Relaxed structures from a DFT study of B2H6 adsorbed on TiN(111), with a full layer of NH in the places of the next N

They can include metastable forms and reference structures, such as a clean host or a free molecule. Learned potentials proposed many of the starting structures, and made any amorphous part.

A slab (B2H18N48O12Ti48), relaxed in r2SCAN+rVV10 with the first 48 atoms held:
128
Lattice="10.3475 0 0 -5.1737 8.9612 0 0 0 31" pbc="T T F"
O 1.725 0 5
O 6.898 0 5
O -0.862 1.494 5
O 4.311 1.494 5
O 1.725 2.987 5
O 6.898 2.987 5
O -0.862 4.481 5
O 4.311 4.481 5
O -3.449 5.974 5
O 1.725 5.974 5
O -0.862 7.468 5
O 4.311 7.468 5
Ti 3.449 0 5.95
Ti 8.623 0 5.95
Ti 0.862 1.494 5.95
Ti 6.036 1.494 5.95
Ti -1.725 2.987 5.95
Ti 3.449 2.987 5.95
Ti 0.862 4.481 5.95
Ti 6.036 4.481 5.95
Ti -1.725 5.974 5.95
Ti 3.449 5.974 5.95
Ti -4.311 7.468 5.95
Ti 0.862 7.468 5.95
N 0 0 7.17
N 5.174 0 7.17
N 2.587 1.494 7.17
N 7.761 1.494 7.17
N 0 2.987 7.17
N 5.174 2.987 7.17
N -2.587 4.481 7.17
N 2.587 4.481 7.17
N 0 5.974 7.17
N 5.174 5.974 7.17
N -2.587 7.468 7.17
N 2.587 7.468 7.17
Ti 1.725 0 8.389
Ti 6.898 0 8.389
Ti -0.862 1.494 8.389
Ti 4.311 1.494 8.389
Ti 1.725 2.987 8.389
Ti 6.898 2.987 8.389
Ti -0.862 4.481 8.389
Ti 4.311 4.481 8.389
Ti -3.449 5.974 8.389
Ti 1.725 5.974 8.389
Ti -0.862 7.468 8.389
Ti 4.311 7.468 8.389
N 3.45 0.001 9.611
N 8.623 0.001 9.611
N 0.863 1.494 9.61
N 6.036 1.494 9.612
N -1.725 2.987 9.611
N 3.45 2.987 9.611
N 0.862 4.481 9.61
N 6.036 4.48 9.611
N -1.725 5.974 9.61
N 3.449 5.975 9.61
N -4.311 7.468 9.61
N 0.862 7.469 9.611
Ti 0.002 0.002 10.833
Ti 5.176 0.003 10.839
Ti 2.586 1.494 10.836
Ti 7.759 1.494 10.839
Ti 0.002 2.987 10.833
Ti 5.175 2.986 10.839
Ti -2.586 4.482 10.836
Ti 2.587 4.484 10.832
Ti -0.001 5.974 10.832
Ti 5.173 5.977 10.832
Ti -2.587 7.466 10.833
Ti 2.588 7.468 10.835
N -0.86 1.494 12.049
N 4.311 4.483 12.048
N 1.725 5.974 12.05
N -0.863 7.466 12.048
N 1.724 0.001 12.05
N 6.897 0.003 12.055
N 4.315 1.494 12.057
N 1.724 2.988 12.051
N 6.897 2.984 12.056
N -0.862 4.482 12.051
N -3.448 5.976 12.05
N 4.312 7.467 12.05
Ti 3.448 0.007 13.278
Ti 8.624 -0.001 13.277
Ti 0.859 1.498 13.289
Ti 6.038 1.497 13.317
Ti -1.724 2.995 13.279
Ti 3.447 2.989 13.279
Ti 0.863 4.484 13.282
Ti 6.042 4.487 13.278
Ti -1.72 5.983 13.289
Ti 3.454 5.974 13.289
Ti -4.309 7.472 13.282
Ti 0.869 7.469 13.276
N 10.345 0.002 14.357
N 2.584 1.495 14.352
N 7.765 1.495 14.36
N -0.002 2.988 14.357
N 5.171 2.995 14.354
N -2.585 4.485 14.352
N 2.589 4.48 14.356
N 0.001 5.978 14.356
N 5.175 5.973 14.356
N -2.585 7.471 14.356
N 2.589 7.466 14.353
N -0.003 8.957 14.359
H 2.591 1.483 15.367
H 7.89 1.467 15.367
H -0.008 2.984 15.371
H 5.111 3.091 15.361
H 2.576 4.465 15.37
H 7.752 4.46 15.367
H 0.001 5.96 15.37
H 5.177 5.969 15.37
H -2.596 7.466 15.371
H 2.581 7.462 15.367
H -0.06 8.811 15.36
H 5.169 8.946 15.371
H 5.928 1.474 16.549
H 4.142 2.044 17.364
H 6.845 3.085 17.405
B 5.049 1.287 17.51
B 6.677 1.914 17.537
H 4.867 0.118 17.646
H 7.591 1.167 17.689
H 5.806 1.71 18.502

A slab (B2H18N48O12Ti48), relaxed in r2SCAN+rVV10 with the first 48 atoms held:
128
Lattice="10.3475 0 0 -5.1737 8.9612 0 0 0 31" pbc="T T F"
O 1.725 0 5
O 6.898 0 5
O -0.862 1.494 5
O 4.311 1.494 5
O 1.725 2.987 5
O 6.898 2.987 5
O -0.862 4.481 5
O 4.311 4.481 5
O -3.449 5.974 5
O 1.725 5.974 5
O -0.862 7.468 5
O 4.311 7.468 5
Ti 3.449 0 5.95
Ti 8.623 0 5.95
Ti 0.862 1.494 5.95
Ti 6.036 1.494 5.95
Ti -1.725 2.987 5.95
Ti 3.449 2.987 5.95
Ti 0.862 4.481 5.95
Ti 6.036 4.481 5.95
Ti -1.725 5.974 5.95
Ti 3.449 5.974 5.95
Ti -4.311 7.468 5.95
Ti 0.862 7.468 5.95
N 0 0 7.17
N 5.174 0 7.17
N 2.587 1.494 7.17
N 7.761 1.494 7.17
N 0 2.987 7.17
N 5.174 2.987 7.17
N -2.587 4.481 7.17
N 2.587 4.481 7.17
N 0 5.974 7.17
N 5.174 5.974 7.17
N -2.587 7.468 7.17
N 2.587 7.468 7.17
Ti 1.725 0 8.389
Ti 6.898 0 8.389
Ti -0.862 1.494 8.389
Ti 4.311 1.494 8.389
Ti 1.725 2.987 8.389
Ti 6.898 2.987 8.389
Ti -0.862 4.481 8.389
Ti 4.311 4.481 8.389
Ti -3.449 5.974 8.389
Ti 1.725 5.974 8.389
Ti -0.862 7.468 8.389
Ti 4.311 7.468 8.389
N 3.449 0 9.611
N 8.624 0 9.611
N 0.862 1.493 9.611
N 6.037 1.494 9.61
N -1.724 2.987 9.61
N 3.449 2.987 9.61
N 0.862 4.481 9.61
N 6.036 4.482 9.611
N -1.725 5.975 9.611
N 3.45 5.975 9.611
N -4.311 7.468 9.612
N 0.863 7.468 9.61
Ti 0.001 -0.001 10.839
Ti 5.177 0.001 10.831
Ti 2.588 1.496 10.836
Ti 7.762 1.496 10.833
Ti -0.001 2.989 10.833
Ti 5.172 2.986 10.832
Ti -2.586 4.481 10.837
Ti 2.586 4.479 10.832
Ti 0.003 5.976 10.832
Ti 5.176 5.977 10.839
Ti -2.589 7.468 10.839
Ti 2.586 7.469 10.835
N -0.863 1.495 12.05
N 4.313 1.496 12.05
N 4.311 4.479 12.048
N 1.723 5.975 12.05
N -0.859 7.468 12.048
N 6.898 0 12.05
N 1.725 2.988 12.051
N 6.899 2.987 12.05
N -0.861 4.48 12.05
N -3.451 5.977 12.057
N 4.315 7.469 12.055
N -3.451 8.959 12.056
Ti 3.452 0.01 13.274
Ti 8.623 0.001 13.28
Ti 0.868 1.498 13.28
Ti 6.039 1.498 13.282
Ti -1.72 2.986 13.288
Ti 3.453 2.996 13.289
Ti 0.863 4.484 13.282
Ti 6.043 4.483 13.28
Ti -1.723 5.973 13.279
Ti 3.446 5.981 13.274
Ti -4.308 7.471 13.317
Ti 0.859 7.472 13.289
N -0.001 0.004 14.361
N 5.172 0.001 14.355
N 2.59 1.497 14.352
N 7.762 1.493 14.356
N 0.001 2.986 14.357
N 5.175 2.991 14.356
N -2.585 4.479 14.354
N 2.589 4.484 14.355
N -0.002 5.976 14.356
N 5.169 5.97 14.356
N -2.579 7.471 14.354
N 2.584 7.468 14.353
H 5.17 0.001 15.37
H 10.287 0.081 15.372
H 2.578 1.478 15.367
H 7.752 1.482 15.371
H 0 2.98 15.371
H 5.177 2.978 15.371
H 2.573 4.476 15.37
H 7.758 4.471 15.368
H 5.067 5.85 15.357
H -0.008 5.958 15.371
H -2.44 7.484 15.357
H 2.588 7.459 15.367
H 6.191 7.19 16.537
H -2.522 6.334 17.419
H 5.975 5.397 17.494
B 6.638 6.386 17.479
H -3.821 8.929 17.548
B -4.49 7.945 17.561
H 4.67 8 17.625
H -4.053 7.14 18.505

A slab (B2H18N48O12Ti48), relaxed in r2SCAN+rVV10 with the first 48 atoms held:
128
Lattice="10.3475 0 0 -5.1737 8.9612 0 0 0 31" pbc="T T F"
O 1.725 0 5
O 6.898 0 5
O -0.862 1.494 5
O 4.311 1.494 5
O 1.725 2.987 5
O 6.898 2.987 5
O -0.862 4.481 5
O 4.311 4.481 5
O -3.449 5.974 5
O 1.725 5.974 5
O -0.862 7.468 5
O 4.311 7.468 5
Ti 3.449 0 5.95
Ti 8.623 0 5.95
Ti 0.862 1.494 5.95
Ti 6.036 1.494 5.95
Ti -1.725 2.987 5.95
Ti 3.449 2.987 5.95
Ti 0.862 4.481 5.95
Ti 6.036 4.481 5.95
Ti -1.725 5.974 5.95
Ti 3.449 5.974 5.95
Ti -4.311 7.468 5.95
Ti 0.862 7.468 5.95
N 0 0 7.17
N 5.174 0 7.17
N 2.587 1.494 7.17
N 7.761 1.494 7.17
N 0 2.987 7.17
N 5.174 2.987 7.17
N -2.587 4.481 7.17
N 2.587 4.481 7.17
N 0 5.974 7.17
N 5.174 5.974 7.17
N -2.587 7.468 7.17
N 2.587 7.468 7.17
Ti 1.725 0 8.389
Ti 6.898 0 8.389
Ti -0.862 1.494 8.389
Ti 4.311 1.494 8.389
Ti 1.725 2.987 8.389
Ti 6.898 2.987 8.389
Ti -0.862 4.481 8.389
Ti 4.311 4.481 8.389
Ti -3.449 5.974 8.389
Ti 1.725 5.974 8.389
Ti -0.862 7.468 8.389
Ti 4.311 7.468 8.389
N 3.45 -0.001 9.612
N 8.623 0 9.611
N 0.863 1.493 9.61
N 6.036 1.493 9.611
N -1.724 2.988 9.61
N 3.449 2.987 9.61
N 0.862 4.481 9.611
N 6.036 4.482 9.61
N -1.724 5.975 9.612
N 3.449 5.975 9.611
N -4.311 7.468 9.611
N 0.862 7.468 9.612
Ti 0.001 0.001 10.833
Ti 2.586 1.497 10.834
Ti 7.762 1.495 10.833
Ti 0 2.985 10.831
Ti 5.174 2.99 10.831
Ti 2.588 4.481 10.832
Ti 7.76 4.478 10.834
Ti 0 5.978 10.841
Ti 5.173 5.975 10.832
Ti -2.584 7.469 10.84
Ti 2.589 7.469 10.837
Ti 0 8.96 10.841
N 4.31 1.495 12.049
N 1.726 2.986 12.049
N 6.9 2.99 12.049
N -0.864 4.48 12.048
N 1.725 0.002 12.05
N -0.862 1.494 12.051
N 4.312 4.481 12.051
N -3.449 5.973 12.05
N 1.725 5.977 12.052
N -0.86 7.468 12.063
N 4.311 7.468 12.051
N 1.725 8.959 12.053
Ti 3.45 0.001 13.292
Ti 8.621 0.006 13.285
Ti 0.866 1.493 13.283
Ti 6.045 1.506 13.268
Ti -1.718 2.995 13.287
Ti 3.456 2.987 13.286
Ti 0.871 4.476 13.267
Ti 6.039 4.488 13.284
Ti -1.723 5.981 13.293
Ti 3.447 5.976 13.285
Ti 0.861 7.472 13.308
Ti 6.028 7.471 13.276
N 0 0 14.355
N 5.176 0.011 14.354
N 2.589 1.493 14.36
N 7.761 1.497 14.354
N 0.003 2.99 14.354
N 5.176 2.986 14.354
N -2.585 4.483 14.359
N 2.586 4.479 14.353
N 0.002 5.965 14.353
N 5.174 5.976 14.355
N -2.592 7.469 14.355
N 2.587 7.468 14.363
H 5.203 0.157 15.355
H 2.577 1.484 15.374
H 7.753 1.487 15.368
H 0.005 2.971 15.368
H 5.177 2.986 15.369
H 2.578 4.468 15.368
H 7.752 4.475 15.374
H 0.035 5.797 15.351
H 5.165 5.968 15.37
H -2.697 7.461 15.364
H 2.603 7.459 15.378
H 5.165 8.951 15.37
H -0.441 7.452 16.508
H -1.873 6.421 17.526
H 1.033 6.403 17.458
B 0.457 7.445 17.47
B -1.286 7.457 17.513
H -1.86 8.499 17.528
H 1.048 8.479 17.46
H -0.391 7.45 18.479

A slab (B2H18N48O12Ti48), relaxed in r2SCAN+rVV10 with the first 48 atoms held:
128
Lattice="10.3475 0 0 -5.1737 8.9612 0 0 0 31" pbc="T T F"
O 1.725 0 5
O 6.898 0 5
O -0.862 1.494 5
O 4.311 1.494 5
O 1.725 2.987 5
O 6.898 2.987 5
O -0.862 4.481 5
O 4.311 4.481 5
O -3.449 5.974 5
O 1.725 5.974 5
O -0.862 7.468 5
O 4.311 7.468 5
Ti 3.449 0 5.95
Ti 8.623 0 5.95
Ti 0.862 1.494 5.95
Ti 6.036 1.494 5.95
Ti -1.725 2.987 5.95
Ti 3.449 2.987 5.95
Ti 0.862 4.481 5.95
Ti 6.036 4.481 5.95
Ti -1.725 5.974 5.95
Ti 3.449 5.974 5.95
Ti -4.311 7.468 5.95
Ti 0.862 7.468 5.95
N 0 0 7.17
N 5.174 0 7.17
N 2.587 1.494 7.17
N 7.761 1.494 7.17
N 0 2.987 7.17
N 5.174 2.987 7.17
N -2.587 4.481 7.17
N 2.587 4.481 7.17
N 0 5.974 7.17
N 5.174 5.974 7.17
N -2.587 7.468 7.17
N 2.587 7.468 7.17
Ti 1.725 0 8.389
Ti 6.898 0 8.389
Ti -0.862 1.494 8.389
Ti 4.311 1.494 8.389
Ti 1.725 2.987 8.389
Ti 6.898 2.987 8.389
Ti -0.862 4.481 8.389
Ti 4.311 4.481 8.389
Ti -3.449 5.974 8.389
Ti 1.725 5.974 8.389
Ti -0.862 7.468 8.389
Ti 4.311 7.468 8.389
N 3.449 0 9.61
N 8.623 0 9.612
N 0.862 1.493 9.611
N 6.037 1.494 9.61
N -1.725 2.987 9.61
N 3.449 2.988 9.61
N 0.863 4.481 9.61
N 6.036 4.481 9.611
N -1.725 5.975 9.61
N 3.45 5.975 9.612
N -4.312 7.468 9.612
N 0.863 7.468 9.611
Ti 5.173 0.002 10.832
Ti 2.588 1.495 10.832
Ti 7.76 1.496 10.836
Ti 0.001 2.989 10.833
Ti 5.175 2.986 10.832
Ti -2.586 4.481 10.832
Ti 2.585 4.479 10.835
Ti -0.002 5.974 10.831
Ti 5.173 5.977 10.84
Ti -2.583 7.469 10.834
Ti 2.59 7.468 10.84
Ti 5.173 8.96 10.841
N 1.726 2.989 12.05
N 6.899 2.986 12.05
N 4.309 4.481 12.05
N 1.725 5.972 12.049
N -0.864 7.468 12.049
N 6.9 0.002 12.051
N 4.312 1.494 12.051
N 9.483 1.494 12.052
N -0.862 4.481 12.051
N -3.448 5.976 12.05
N 4.311 7.468 12.063
N -3.448 8.96 12.05
Ti 3.446 0.005 13.286
Ti 8.626 0.002 13.301
Ti 0.869 1.506 13.272
Ti 6.038 1.493 13.285
Ti -1.719 2.987 13.286
Ti 3.454 2.994 13.285
Ti 0.866 4.49 13.286
Ti 6.044 4.476 13.27
Ti -1.726 5.976 13.284
Ti 3.454 5.981 13.297
Ti -4.311 7.47 13.296
Ti 0.853 7.473 13.267
N 0.007 0.009 14.352
N 5.174 -0.001 14.354
N 2.586 1.496 14.354
N 7.761 1.494 14.361
N 0.002 2.988 14.354
N 5.176 2.989 14.354
N -2.588 4.481 14.355
N 2.588 4.484 14.361
N 0.001 5.978 14.354
N 5.178 5.97 14.355
N -2.588 7.469 14.36
N 2.58 7.469 14.355
H 0.073 0.094 15.359
H 2.584 1.491 15.369
H 7.751 1.488 15.376
H -0.001 2.981 15.369
H 5.176 2.975 15.369
H 2.581 4.466 15.375
H 7.753 4.467 15.369
H 5.23 5.834 15.359
H -0.016 5.971 15.368
H 2.412 7.429 15.353
H -2.594 7.454 15.374
H -0.007 8.947 15.368
H 4.205 7.56 16.526
H 9.045 0.434 17.363
H -4.3 7.479 17.398
B 4.93 7.087 17.515
B 3.622 8.238 17.492
H 2.501 7.856 17.616
H 4.688 5.929 17.651
H 4.34 7.755 18.484

A slab (B2H18N48O12Ti48), relaxed in rev-vdW-DF2 with the first 48 atoms held:
128
Lattice="10.362 0 0 -5.181 8.9737 0 0 0 31.0434" pbc="T T F"
O 1.727 0 5.007
O 6.908 0 5.007
O -0.863 1.496 5.007
O 4.317 1.496 5.007
O 1.727 2.991 5.007
O 6.908 2.991 5.007
O -0.863 4.487 5.007
O 4.317 4.487 5.007
O -3.454 5.982 5.007
O 1.727 5.982 5.007
O -0.863 7.479 5.007
O 4.317 7.479 5.007
Ti 3.454 0 5.958
Ti 8.635 0 5.958
Ti 0.863 1.496 5.958
Ti 6.045 1.496 5.958
Ti -1.727 2.991 5.958
Ti 3.454 2.991 5.958
Ti 0.863 4.487 5.958
Ti 6.045 4.487 5.958
Ti -1.727 5.982 5.958
Ti 3.454 5.982 5.958
Ti -4.317 7.479 5.958
Ti 0.863 7.479 5.958
N 0 0 7.18
N 5.181 0 7.18
N 2.591 1.496 7.18
N 7.772 1.496 7.18
N 0 2.991 7.18
N 5.181 2.991 7.18
N -2.591 4.487 7.18
N 2.591 4.487 7.18
N 0 5.982 7.18
N 5.181 5.982 7.18
N -2.591 7.479 7.18
N 2.591 7.479 7.18
Ti 1.727 0 8.401
Ti 6.908 0 8.401
Ti -0.863 1.496 8.401
Ti 4.317 1.496 8.401
Ti 1.727 2.991 8.401
Ti 6.908 2.991 8.401
Ti -0.863 4.487 8.401
Ti 4.317 4.487 8.401
Ti -3.454 5.982 8.401
Ti 1.727 5.982 8.401
Ti -0.863 7.479 8.401
Ti 4.317 7.479 8.401
N 3.455 0.001 9.624
N 8.635 0.001 9.624
N 0.864 1.496 9.623
N 6.045 1.496 9.625
N -1.728 2.991 9.624
N 3.455 2.991 9.624
N 0.864 4.487 9.623
N 6.045 4.487 9.624
N -1.727 5.983 9.623
N 3.454 5.983 9.623
N -4.317 7.479 9.623
N 0.864 7.479 9.624
Ti 0.002 0.002 10.848
Ti 0.002 2.992 10.849
Ti 2.591 4.491 10.848
Ti -0.001 5.983 10.848
Ti 5.18 5.986 10.848
Ti -2.59 7.478 10.849
Ti 5.183 0.003 10.855
Ti 2.59 1.497 10.851
Ti 7.77 1.497 10.855
Ti 5.183 2.991 10.854
Ti -2.589 4.489 10.852
Ti 2.592 7.479 10.85
N 1.726 0.001 12.066
N 6.907 0.003 12.071
N -0.861 1.496 12.065
N 4.321 1.496 12.072
N 1.726 2.992 12.066
N 6.907 2.989 12.072
N -0.863 4.489 12.067
N 4.317 4.489 12.064
N -3.453 5.984 12.066
N 1.728 5.982 12.066
N -0.864 7.477 12.065
N 4.318 7.478 12.066
Ti 3.453 0.006 13.295
Ti 0.86 1.499 13.303
Ti 6.046 1.5 13.333
Ti -1.727 2.999 13.295
Ti 3.45 2.992 13.292
Ti 0.864 4.489 13.297
Ti 6.051 4.493 13.292
Ti -1.722 5.99 13.304
Ti 3.458 5.981 13.302
Ti -4.315 7.481 13.297
Ti 0.87 7.479 13.292
Ti 3.456 8.972 13.292
N 10.359 0.001 14.382
N 2.587 1.497 14.378
N 7.776 1.497 14.385
N -0.002 2.992 14.383
N 5.178 2.999 14.379
N -2.589 4.491 14.379
N 2.592 4.486 14.382
N 0.002 5.986 14.382
N 5.182 5.981 14.382
N -2.589 7.481 14.382
N 2.592 7.477 14.379
N -0.002 8.971 14.384
H 2.592 1.49 15.402
H 7.898 1.465 15.4
H -0.006 2.99 15.406
H 5.108 3.101 15.394
H 2.58 4.475 15.405
H 7.764 4.474 15.402
H 0.002 5.971 15.406
H 5.185 5.979 15.406
H -2.599 7.476 15.406
H 2.588 7.469 15.403
H -0.05 8.842 15.399
H 5.178 8.96 15.406
H 5.981 1.566 16.626
H 4.148 1.907 17.491
H 6.721 3.271 17.504
B 5.147 1.259 17.605
B 6.695 2.079 17.613
H 5.108 0.067 17.719
H 7.703 1.442 17.732
H 5.873 1.751 18.595

A slab (B2H18N48O12Ti48), relaxed in vdW-DF2 with the first 48 atoms held:
128
Lattice="10.6041 0 0 -5.3021 9.1834 0 0 0 31.7688" pbc="T T F"
O 1.768 0 5.124
O 7.069 0 5.124
O -0.883 1.531 5.124
O 4.418 1.531 5.124
O 1.768 3.061 5.124
O 7.069 3.061 5.124
O -0.883 4.592 5.124
O 4.418 4.592 5.124
O -3.535 6.122 5.124
O 1.768 6.122 5.124
O -0.883 7.653 5.124
O 4.418 7.653 5.124
Ti 3.534 0 6.098
Ti 8.837 0 6.098
Ti 0.883 1.531 6.098
Ti 6.186 1.531 6.098
Ti -1.768 3.061 6.098
Ti 3.534 3.061 6.098
Ti 0.883 4.592 6.098
Ti 6.186 4.592 6.098
Ti -1.768 6.122 6.098
Ti 3.534 6.122 6.098
Ti -4.418 7.653 6.098
Ti 0.883 7.653 6.098
N 0 0 7.348
N 5.302 0 7.348
N 2.651 1.531 7.348
N 7.953 1.531 7.348
N 0 3.061 7.348
N 5.302 3.061 7.348
N -2.651 4.592 7.348
N 2.651 4.592 7.348
N 0 6.122 7.348
N 5.302 6.122 7.348
N -2.651 7.653 7.348
N 2.651 7.653 7.348
Ti 1.768 0 8.597
Ti 7.069 0 8.597
Ti -0.883 1.531 8.597
Ti 4.418 1.531 8.597
Ti 1.768 3.061 8.597
Ti 7.069 3.061 8.597
Ti -0.883 4.592 8.597
Ti 4.418 4.592 8.597
Ti -3.535 6.122 8.597
Ti 1.768 6.122 8.597
Ti -0.883 7.653 8.597
Ti 4.418 7.653 8.597
N 3.536 0.001 9.848
N 8.837 0.001 9.848
N 0.884 1.531 9.847
N 6.186 1.531 9.848
N -1.768 3.061 9.848
N 3.535 3.061 9.848
N 0.884 4.592 9.847
N 6.186 4.592 9.848
N -1.767 6.123 9.847
N 3.535 6.123 9.846
N -4.418 7.654 9.847
N 0.884 7.654 9.848
Ti 0.003 0.003 11.101
Ti 5.304 0.003 11.107
Ti 2.65 1.532 11.103
Ti 7.952 1.532 11.107
Ti 0.003 3.061 11.102
Ti 5.304 3.061 11.106
Ti -2.649 4.594 11.104
Ti 2.651 4.596 11.1
Ti -0.001 6.122 11.101
Ti 5.301 6.126 11.1
Ti -2.65 7.652 11.102
Ti 2.653 7.653 11.102
N 1.767 0 12.346
N 7.069 0.002 12.349
N -0.881 1.531 12.344
N 4.421 1.53 12.35
N 1.766 3.062 12.345
N -0.883 4.593 12.346
N 4.417 4.594 12.342
N -3.534 6.124 12.345
N 1.768 6.122 12.345
N -0.884 7.652 12.345
N 4.419 7.652 12.345
N 7.069 3.059 12.35
Ti 3.535 0.006 13.612
Ti 0.88 1.533 13.62
Ti 6.187 1.535 13.641
Ti -1.767 3.068 13.611
Ti 3.532 3.062 13.606
Ti 0.885 4.594 13.613
Ti 6.192 4.598 13.607
Ti -1.762 6.13 13.62
Ti 3.539 6.121 13.619
Ti -4.416 7.656 13.613
Ti 0.89 7.655 13.607
Ti 3.536 9.182 13.606
N 10.602 0 14.695
N 2.649 1.532 14.693
N 7.957 1.53 14.696
N -0.001 3.061 14.696
N 5.299 3.068 14.691
N -2.65 4.594 14.693
N 2.653 4.591 14.694
N 0.001 6.124 14.695
N 5.303 6.121 14.695
N -2.65 7.654 14.696
N 2.652 7.652 14.692
N -0.001 9.181 14.697
H 2.652 1.53 15.713
H 8.045 1.503 15.711
H -0.005 3.061 15.715
H 5.243 3.148 15.703
H 2.645 4.581 15.714
H 7.947 4.586 15.713
H 0.004 6.117 15.715
H 5.306 6.118 15.714
H 2.65 7.648 15.712
H -2.656 7.654 15.715
H -0.03 9.095 15.712
H 5.297 9.174 15.714
H 6.13 1.697 17.112
H 4.306 1.996 17.971
H 6.866 3.394 17.969
B 5.303 1.367 18.078
B 6.856 2.215 18.078
H 5.284 0.188 18.183
H 7.858 1.593 18.182
H 6.035 1.873 19.05
